Relaxed structures from a DFT study of an interstitial O2 molecule in amorphous In-Ga-Zn oxide (In:Ga:Zn = 10:1:1)

They can include metastable forms and reference structures, such as a clean host or a free molecule. Learned potentials proposed many of the starting structures, and made any amorphous part.

A periodic cell (Ga6In60O107Zn6, charge -2), relaxed in HSE06:
179
Lattice="13.4252 0 0 0 13.4252 0 0 0 13.4252" pbc="T T T"
O 6.968 5.718 0.075
O 6.44 10.646 0.086
O 11.466 12.454 0.098
O 5.772 0.293 0.17
In 10.472 3.298 0.182
O 12.439 3.887 0.327
In 0.479 2.359 0.515
O 1.88 0.422 0.637
In 9.051 6.059 0.707
O 0.779 6.177 0.718
O 9.95 1.408 0.777
O 2.629 9.134 0.761
O 5.141 7.98 0.852
O 10.996 6.903 1.094
In 2.631 7.058 1.08
In 3.928 13.181 1.145
In 6.135 2.265 1.258
In 7.179 12.615 1.344
O 0.919 11.168 1.449
O 4.15 1.9 1.679
O 9.432 4.242 1.744
O 3.846 5.427 1.712
O 10.452 9.712 1.741
In 12.372 10.575 1.708
In 5.826 6.061 1.772
In 11.148 0.198 1.91
In 12.857 5.163 1.908
In 3.029 3.573 1.959
In 5.618 9.778 1.984
O 12.986 1.289 2.076
O 1.017 3.629 2.271
O 5.439 11.938 2.357
O 7.199 1.066 2.496
O 8.887 12.339 2.523
In 0.937 13.096 2.524
O 6.242 4.016 2.554
O 8.037 6.346 2.677
In 2.232 9.965 2.691
O 2.833 12.2 2.812
In 11.137 7.893 2.922
O 7.432 9.559 2.955
O 12.348 12.266 2.971
O 2.291 7.653 3.078
O 12.821 9.072 3.112
O 5.68 7.486 3.283
In 8.181 4.322 3.367
In 9.266 10.465 3.368
O 12.564 6.425 3.518
O 4.194 9.806 3.568
O 11.918 3.801 3.672
Ga 7.567 7.845 3.668
In 8.524 0.571 3.904
O 10.548 0.859 3.876
O 1.694 1.142 3.877
In 0.199 2.566 3.953
O 9.547 8.418 4.157
O 3.491 3.365 4.321
Zn 5.24 4.166 4.27
In 4.217 11.951 4.321
In 3.922 7.792 4.444
In 0.615 7.893 4.437
O 1.633 9.71 4.666
Zn 10.778 2.657 4.755
O 8.788 2.842 4.811
O 4.63 0.609 4.936
Ga 3.112 1.643 4.938
O 10.216 11.468 4.925
In 11.721 12.873 5.027
O 0.819 4.219 5.157
O 6.919 4.662 5.232
O 4.468 5.733 5.165
In 12.413 5.221 5.271
O 7.293 7.649 5.487
O 0.174 12.415 5.491
O 12.394 1.562 5.67
In 2.571 5.047 5.708
O 7.932 13.318 5.73
O 2.291 7.168 5.788
O 5.414 11.423 5.895
O 13.139 6.967 6.091
O 8.13 10.073 6.134
O 2.718 12.163 6.221
Ga 7.836 3.482 6.336
In 1.057 10.678 6.348
In 6.054 0.328 6.422
In 9.114 8.304 6.391
In 6.202 9.553 6.389
O 11.148 4.035 6.466
In 6.001 6.296 6.507
O 10.557 6.889 6.467
O 4.678 8.161 6.456
O 2.196 1.788 6.564
In 9.076 11.774 6.651
O 12.767 9.57 6.93
In 1.093 0.095 6.985
O 6.728 2.251 7.151
Ga 12.019 7.936 7.241
In 12.212 2.534 7.508
O 10.903 12.395 7.517
O 8.541 4.616 7.588
In 2.796 7.87 7.706
In 3.975 11.371 7.689
O 2.702 5.052 7.808
O 2.412 9.887 7.94
O 0.157 3.993 8
In 10.457 5.436 7.966
O 7.038 7.495 8.049
O 10.301 9.146 8.073
Zn 12.024 10.896 8.15
O 0.432 11.904 8.154
O 5.295 13.027 8.169
In 1.962 2.996 8.317
O 5.679 4.96 8.263
O 5.717 10.207 8.348
O 8.333 12.139 8.581
O 0.329 1.428 8.701
O 3.826 2.357 8.845
O 12.151 6.845 8.758
O 10.845 1.714 8.893
In 5.909 2.927 9.006
In 0.515 5.616 9.098
In 7.573 5.751 9.166
O 1.355 7.465 9.202
Zn 6.558 11.831 9.183
In 9.909 13.266 9.186
O 4.084 7.396 9.442
O 3.092 12.138 9.477
O 10.989 4.289 9.64
In 3.933 5.299 9.551
O 9.447 6.586 9.626
In 5.975 8.52 9.596
In 1.407 10.96 9.734
In 4.081 0.476 9.75
In 9.677 8.705 9.999
O 12.705 10.201 9.999
O 5.906 1.293 10.25
O 7.663 3.791 10.153
In 9.567 2.905 10.3
O 2.041 4.39 10.348
In 12.474 1.359 10.421
In 13.23 8.201 10.491
O 8.812 0.92 10.734
O 7.703 9.162 10.66
O 11.362 12.962 10.701
O 6.483 6.447 10.81
O 4.682 9.711 10.906
O 4.785 4 10.954
In 11.01 5.835 11.042
O 13.186 6.02 11.115
O 6.348 11.961 11.122
O 1.625 9.339 11.235
O 11.235 7.905 11.3
O 3.044 1.071 11.44
In 3.415 8.185 11.399
Zn 3.172 3.004 11.554
O 10.009 10.296 11.646
O 10.968 2.225 11.733
O 0.872 12.01 11.687
In 12.034 11.266 11.782
In 6.945 0.671 11.855
In 6.59 4.464 11.901
O 0.277 1.43 12.036
In 8.006 10.769 12.036
Ga 1.653 0.198 12.223
Ga 5.089 10.987 12.176
In 1.257 5.231 12.34
Zn 7.053 7.56 12.317
In 10.129 0.295 12.431
O 9.755 4.881 12.393
O 2.868 6.55 12.399
O 7.018 2.661 12.866
O 5.248 8.197 12.865
O 8.332 12.693 12.902
In 1.69 10.538 13.019
O 3.591 11.682 12.99
O 12.56 9.749 13.137
O 2.16 3.504 13.186
O 8.728 7.917 13.163
In 10.66 8.697 13.221
